Computed properties of CdNbF6 (Fm-3m)

CdNbF6 was modelled from PbNbF6 (Fm-3m; itself a constructed crystal) by replacing Pb by Cd.

Structure relaxed by r2SCAN in the program VASP. Relaxed separately: PBEsol (Quantum ESPRESSO) and the machine-learned potential PET-MAD-S 1.6.

Computing times, on virtual CPUs of a shared Intel Xeon server
Method | k-points | One run
r2SCAN (VASP) | 7×7×7 | not given
PBEsol (Quantum ESPRESSO) | 7×7×7 | 2.4 min on 1 CPU
MS2 (GPAW) | 7×7×7 | not given
MS1 (VASP) | 7×7×7 | not given
PET-MAD-S 1.6 | n/a | under 1 s on 1 CPU
One run is the wall time to compute the 8-atom cell from scratch, at fixed geometry with those k-points, plus any analysis of its bands, orbitals and charges, which differs between methods.

A machine-learned potential finds that this structure, once disturbed, distorts and gains at least 5 meV per atom. The density of states is a broadened average over interpolated bands, and can be 20% or more from the value at the Fermi level itself. A review of the runs doubts the density of states, as the average over energy may be far from the value at the Fermi level itself, and can even change the other way.

Property | Method and value
Formation energy (eV/atom) | r2SCAN gives −2.882, PBEsol gives −2.622, PET-MAD-S 1.6 gives −2.899
Volume per atom (Å³) | r2SCAN gives 18.55, PBEsol gives 18.42, PET-MAD-S 1.6 gives 18.56
Bulk modulus (GPa) | r2SCAN gives 77, PBEsol gives 74, PET-MAD-S 1.6 gives 67
Density of states at E_F (states/eV per atom) | r2SCAN gives 1.96, PBEsol gives 1.95
Shear modulus (GPa) | r2SCAN gives 22, PBEsol gives 21, PET-MAD-S 1.6 gives 18
Highest phonon at Γ (cm⁻¹) | PBEsol gives 648, PET-MAD-S 1.6 gives 578

It has no band gap in r2SCAN, and the states at the Fermi level are mainly Nb d. Local-orbital LDA in the program SIESTA disagrees on the bulk modulus, giving 98 GPa. The hybrid HSE06 in the program VASP has no result, as it failed a test of convergence.

At 0 K, PBEsol finds it unstable, with imaginary vibration at the zone centre (down to 26i cm⁻¹).

The crystal is cubic, Fm-3m (No. 225), with a = 8.404 Å. Its sites are F 24e (0, 0, 0.264); Nb 4b (0, 0, 1/2); Cd 4a (0, 0, 0).